Relaxed surfaces of YMoN3 (C2/c)

Miller indices refer to the conventional cell with roughly a = 10.9 Å, b = 9.4 Å, c = 6.2 Å, beta = 110.9°. A slab's termination, or an adsorbate's site, needn't be the most stable one. Unless it was free, the lattice is the bulk crystal's, which may come from another functional.

A (110) slab (8 Mo, 24 N and 8 Y atoms), relaxed in r2SCAN with the first 20 atoms held:
40
Lattice="6.2009 0 0 1.9353 6.941 0 0 0 29.1457" pbc="T T F"
Mo 5.55 5.344 11.927
N 0.421 0.525 11.973
N 7.042 4.216 12.127
N 3.941 4.276 12.062
Y 4.651 1.92 12.485
N 5.552 6.818 13.035
Mo 2.45 4.171 13.202
N 2.68 2.547 13.832
Y 1.55 0.555 13.97
N 5.685 1.543 14.567
N 2.451 5.398 14.579
Y 6.586 6.386 15.176
N 5.456 4.394 15.314
Mo 5.686 2.77 15.944
N 2.584 0.123 16.111
Y 3.485 5.021 16.661
N 1.095 2.725 17.018
N 4.195 2.665 17.084
Mo 2.586 1.597 17.218
N 7.716 6.416 17.173
N 3.579 1.036 7.768
N 3.54 3.984 8.38
Y 4.569 6.027 8.355
Mo 3.727 2.278 8.998
N 2.689 6.58 9.257
Y 1.875 4.606 10.011
N 5.344 2.138 10.102
N 2.267 2.239 10.233
N 5.859 5.73 10.218
Mo 0.68 1.12 10.323
Mo 7.456 5.821 18.823
N 2.277 1.211 18.928
N 5.869 4.702 18.913
N 2.792 4.803 19.044
Y 6.262 2.335 19.135
N 5.447 0.361 19.889
Mo 4.409 4.663 20.148
Y 3.568 0.914 20.791
N 4.596 2.957 20.766
N 4.557 5.905 21.378

A (110) slab (8 Mo, 24 N and 8 Y atoms), relaxed in r2SCAN with the first 22 atoms held:
40
Lattice="6.2009 0 0 1.9353 6.941 0 0 0 30.8509" pbc="T T F"
N 3.749 0.963 11.961
N 6.717 4.818 11.973
Y 4.651 5.806 12.57
N 3.521 3.814 12.708
Mo 3.751 2.19 13.338
N 2.584 6.484 13.505
Y 1.55 4.441 14.055
N 5.36 2.145 14.413
N 2.26 2.085 14.478
Mo 0.651 1.017 14.613
N 5.78 5.835 14.567
Mo 5.55 5.344 16.238
N 0.421 0.525 16.284
N 7.042 4.216 16.438
N 3.941 4.276 16.373
Y 4.651 1.92 16.796
N 5.552 6.818 17.346
Mo 2.45 4.171 17.513
N 2.68 2.547 18.143
Y 1.55 0.555 18.281
N 5.685 1.543 18.878
N 2.451 5.398 18.89
N 3.884 6.581 8.165
Mo 3.627 5.241 9.255
N 2.045 3.978 9.379
N 5.185 4.233 9.41
Y 2.343 1.312 9.783
Mo 6.69 3.792 10.392
N 6.663 2.001 10.723
N 3.52 6.331 10.73
Y 5.811 0.018 11.556
Y 6.591 6.343 19.295
N 2.681 0.03 20.121
N 5.739 4.359 20.128
Mo 5.712 2.569 20.459
Y 3.858 5.049 21.068
N 1.016 2.128 21.441
N 4.156 2.383 21.472
Mo 2.574 1.12 21.596
N 4.252 6.721 22.685

A (010) slab (12 Mo, 36 N and 12 Y atoms), relaxed in r2SCAN:
60
Lattice="6.2009 0 0 -2.3304 10.218 0 0 0 29.5554" pbc="T T F"
N -0.141 1.293 7.874
N 0.911 8.925 7.874
Y 1.55 0 8.767
N -0.835 3.884 9.111
N 1.605 6.334 9.111
Mo 5.426 2.072 9.287
Mo 1.545 8.146 9.287
Y 3.485 5.109 9.391
N 3.614 1.354 9.858
N 3.357 8.864 9.858
N 0.639 1.475 10.485
N 0.131 8.743 10.485
Y 0.385 5.109 10.761
Mo 2.351 2.138 11.027
N 2.454 4 11.043
N 4.517 6.219 11.043
Mo -1.581 8.08 11.027
Y 4.651 0 11.959
N -0.71 3.797 12.372
N 1.48 6.421 12.372
N 2.773 1.439 12.588
N -2.003 8.779 12.588
Y 3.485 5.109 12.923
N 5.689 1.137 13.723
N 1.282 9.081 13.723
Mo -0.513 2.983 13.913
Mo 1.283 7.235 13.913
Y 1.55 0 13.965
N 1.088 3.676 14.748
N -0.318 6.542 14.748
N 4.188 3.676 14.808
N 2.783 6.542 14.808
Y 4.651 0 15.59
Mo 2.588 2.983 15.643
Mo 4.383 7.235 15.643
N 2.588 1.137 15.832
N -1.818 9.081 15.832
Y 0.385 5.109 16.633
N -0.328 1.439 16.968
N 1.098 8.779 16.968
N 2.391 3.797 17.183
N 4.58 6.421 17.183
Y 1.55 0 17.596
Mo 5.451 2.138 18.528
N -0.646 4 18.513
N 1.416 6.219 18.513
Mo 1.52 8.08 18.528
Y 3.485 5.109 18.794
N 3.74 1.475 19.071
N 3.231 8.743 19.071
N 0.514 1.354 19.698
N 0.256 8.864 19.698
Y 0.385 5.109 20.164
Mo 2.325 2.072 20.268
Mo -1.555 8.146 20.268
N 2.265 3.884 20.445
N 4.706 6.334 20.445
Y 4.651 0 20.788
N 2.959 1.293 21.682
N 4.012 8.925 21.682

A (22-1) slab (16 Mo, 48 N and 16 Y atoms), relaxed in r2SCAN:
80
Lattice="7.2057 0 0 -2.2522 12.3553 0 0 0 28.0065" pbc="T T F"
N 1.258 8.398 7.863
N 4.682 8.941 8.161
N 3.145 6.043 8.376
N 4.187 0.603 8.5
Mo 3.624 4.287 8.513
N -0.356 11.086 8.512
N -0.219 1.786 8.577
Y 1.933 0.886 8.792
Mo 1.687 7.218 9.024
Y 1.732 10.432 9.033
Mo -1.82 10.145 9.219
Mo 5.7 0.803 9.435
Y 0.128 3.887 9.449
N 5.097 4.414 9.405
N 2.418 3.331 9.464
Y 5.219 7.088 9.507
N 0.206 6.209 9.596
N 3.918 11.393 9.835
N 2.296 8.375 10.39
N -1.163 9.032 10.489
N 1.749 0.893 11.02
N 5.28 1.551 11.194
N 1.461 10.985 11.587
N 0.257 3.694 11.683
N 5.291 6.615 11.846
N 2.608 5.389 11.882
Y 2.52 2.961 11.959
Y 0.416 6.055 12.075
Mo 1.923 9.18 12.057
Mo 0.033 12.114 12.266
Mo 6.025 2.755 12.408
Y -1.561 8.826 12.649
Y 3.608 11.9 12.629
Mo 4.085 5.633 12.81
N 3.438 9.424 12.914
N -1.392 11.187 12.938
N 0.733 8.161 13.021
N 4.582 3.836 13.117
N 2.974 1.023 13.475
N 6.598 1.669 13.656
N 0.021 5.737 14.35
N 3.645 6.383 14.531
N 2.037 3.57 14.89
N 3.634 11.6 14.986
N -1.447 8.574 15.068
N 0.928 10.338 15.092
Mo 2.534 1.773 15.196
Y 0.759 7.861 15.378
Y -1.278 10.935 15.357
Mo 0.594 4.651 15.598
Mo 4.334 7.648 15.74
Y 6.203 1.351 15.931
Mo 2.443 10.581 15.95
Y 4.099 4.445 16.047
N 4.011 2.017 16.124
N 1.328 0.791 16.16
N 6.362 3.712 16.323
N 2.906 8.776 16.42
N 1.339 5.855 16.812
N 4.87 6.512 16.987
N -1.676 10.729 17.518
N 2.071 11.386 17.616
N 0.449 8.368 18.171
N 6.413 1.197 18.41
Y 1.4 0.318 18.499
N 4.2 4.075 18.542
N 1.522 2.992 18.602
Y 6.491 3.519 18.558
Mo 0.919 6.603 18.572
Mo -1.019 9.616 18.788
Mo 4.932 0.188 18.982
Y 2.635 9.329 18.974
Y 4.685 6.52 19.214
N -0.368 5.62 19.43
Mo 2.995 3.119 19.494
N 2.432 6.803 19.506
N 4.722 8.675 19.494
N 3.474 1.363 19.631
N -0.315 10.821 19.845
N 3.109 11.363 20.143

A (100) slab (12 Mo, 36 N and 12 Y atoms), relaxed in r2SCAN:
60
Lattice="6.2009 0 0 0 9.3969 0 0 0 30.6271" pbc="T T F"
Y 1.552 0.783 8.054
N 2.549 8.406 8.801
N 5.847 0.948 8.903
Y 2.101 6.244 8.863
N 6.038 6.602 8.865
N 3.782 4.679 9.191
N 0.965 4.194 9.447
N 2.766 1.768 9.455
Mo 5.556 5.208 9.782
Mo 2.577 3.435 10.02
Mo 2.661 8.627 10.631
Mo 5.748 0.82 10.683
N 2.378 6.909 11.103
N 1.151 0.019 11.436
N 4.302 9.207 11.416
N 5.453 2.404 11.454
N 5.547 5.69 11.574
N 2.585 3.521 11.838
Y 0.437 3.841 12.745
Y 3.513 5.515 12.72
Y 0.305 7.518 12.696
Y 3.66 1.784 12.981
N 1.434 5.797 13.836
N 4.607 3.716 13.908
N 4.633 6.929 14.131
N 5.767 0.081 14.197
N 1.532 2.396 14.218
N 2.744 9.263 14.275
Mo 1.227 0.812 14.901
Mo 4.357 8.472 14.944
Mo 4.579 3.887 15.726
Mo 1.449 5.623 15.683
N 4.274 2.302 16.409
N 0.039 4.617 16.43
N 3.062 4.833 16.352
N 1.173 7.166 16.496
N 1.199 0.983 16.719
N 4.372 8.298 16.791
Y 2.146 2.915 17.646
Y 5.369 0.858 17.882
Y 5.501 6.577 17.931
Y 2.293 8.58 17.907
N 3.221 1.178 18.79
N 0.259 8.406 19.053
N 0.353 2.295 19.173
N 4.655 4.68 19.191
N 1.504 4.889 19.211
N 3.428 7.186 19.524
Mo 0.058 3.879 19.944
Mo 3.144 5.468 19.996
Mo 3.229 1.264 20.607
Mo 0.25 8.887 20.845
N 4.841 0.504 21.18
N 3.04 2.931 21.172
N 2.024 0.019 21.436
N 6.16 3.751 21.724
N 3.257 5.69 21.827
N 5.969 7.494 21.762
Y 3.705 7.852 21.764
Y 4.253 3.915 22.573
